Relaxed point defects in La3InTe6 (Pnnm)

Each is one defect in a periodic cell, named by the atoms that it adds and removes. Nearby atoms may have rearranged, and its site needn't be the most stable one. Unless it was free, the lattice is the bulk crystal's, which may come from another functional.

In in place of one La atom (In13La35Te72, charge -1, atomic moments summing to 0.6 μB), relaxed in r2SCAN:
120
Lattice="0 0 13.4718 15.6473 0 0 0 19.1841 0" pbc="T T T"
Te 7.437 1.945 0.002
Te 13.79 2.213 0.001
Te 1.769 4.838 0.001
La 7.258 5.279 -0.001
Te 9.311 7.976 -0.001
Te 2.969 9.252 -0.001
In 0.004 9.6 0.002
Te 12.692 9.957 0
Te 2.825 13.756 0.002
La 8.43 13.876 0.001
Te 13.878 14.353 0
Te 1.697 17.052 0.003
Te 8.145 17.184 -0.001
La 11.751 17.163 0.002
In 7.846 0.001 2.229
Te 10.763 0.3 2.237
Te 1.472 1.636 2.241
Te 4.993 4.149 2.246
La 15.006 4.292 2.228
Te 9.642 4.774 2.204
La 2.93 6.839 2.246
Te 6.103 7.392 2.234
La 11.733 7.551 2.231
In 7.827 9.58 2.234
Te 0.36 11.567 2.248
La 3.948 11.638 2.245
La 12.726 12.345 2.246
Te 6.045 14.43 2.248
La 0.613 14.913 2.241
Te 10.658 15.018 2.243
Te 15.311 7.644 2.259
Te 9.549 11.771 2.251
Te 14.15 17.552 2.254
Te 4.862 18.833 2.255
La 10.748 2.737 4.425
La 3.876 2.038 4.49
Te 7.469 1.956 4.493
Te 13.921 2.184 4.491
Te 1.767 4.845 4.483
La 7.233 5.275 4.48
Te 12.822 5.438 4.493
Te 9.313 7.932 4.482
Te 2.976 9.253 4.493
In 0.007 9.594 4.493
Te 12.681 9.934 4.495
Te 6.346 11.213 4.488
Te 2.832 13.745 4.492
La 8.439 13.875 4.494
Te 13.886 14.34 4.493
La 4.899 16.434 4.494
Te 1.727 17.004 4.496
Te 8.161 17.202 4.495
La 11.754 17.15 4.488
In 15.63 19.175 4.459
Te 10.785 0.351 6.733
Te 1.484 1.619 6.735
Te 4.991 4.15 6.737
La 15.043 4.283 6.734
Te 9.617 4.718 6.733
La 2.925 6.838 6.737
Te 6.108 7.384 6.73
La 11.708 7.533 6.739
Te 15.299 7.627 6.735
In 7.85 9.56 6.716
Te 0.363 11.554 6.739
La 3.956 11.632 6.735
Te 9.553 11.768 6.74
La 12.729 12.338 6.735
Te 6.053 14.422 6.737
La 0.614 14.895 6.737
Te 10.657 15.017 6.737
Te 14.163 17.55 6.734
Te 4.86 18.843 6.737
In 7.84 19.176 6.737
La 3.878 2.037 8.977
Te 7.468 1.958 8.987
Te 13.921 2.187 8.977
La 10.747 2.736 9.046
Te 1.766 4.844 8.987
La 7.231 5.277 8.986
Te 12.824 5.438 8.977
Te 9.313 7.935 8.987
Te 2.978 9.252 8.979
In 0.009 9.594 8.982
Te 12.683 9.937 8.979
Te 6.345 11.212 8.979
Te 2.831 13.745 8.983
La 8.434 13.877 8.983
Te 13.887 14.339 8.981
La 4.898 16.434 8.976
Te 1.728 17.007 8.98
Te 8.16 17.203 8.977
La 11.751 17.152 8.983
In 15.627 19.176 8.996
In 7.845 0.001 11.245
Te 10.765 0.298 11.232
Te 1.473 1.639 11.226
Te 4.994 4.148 11.228
La 15.008 4.294 11.245
La 2.933 6.837 11.226
Te 6.105 7.391 11.231
La 11.734 7.557 11.24
Te 15.312 7.645 11.214
In 7.823 9.584 11.221
Te 0.36 11.567 11.226
La 3.949 11.639 11.224
Te 9.549 11.771 11.225
La 12.726 12.347 11.224
Te 6.044 14.429 11.227
La 0.614 14.915 11.234
Te 10.658 15.019 11.227
Te 14.151 17.555 11.215
Te 4.859 18.834 11.217
Te 9.642 4.784 11.258
In 15.603 0.079 13.459
La 3.888 2.03 13.468
In 10.61 2.761 13.464
Te 12.88 5.538 13.469
Te 6.336 11.217 13.468
La 4.877 16.441 13.47
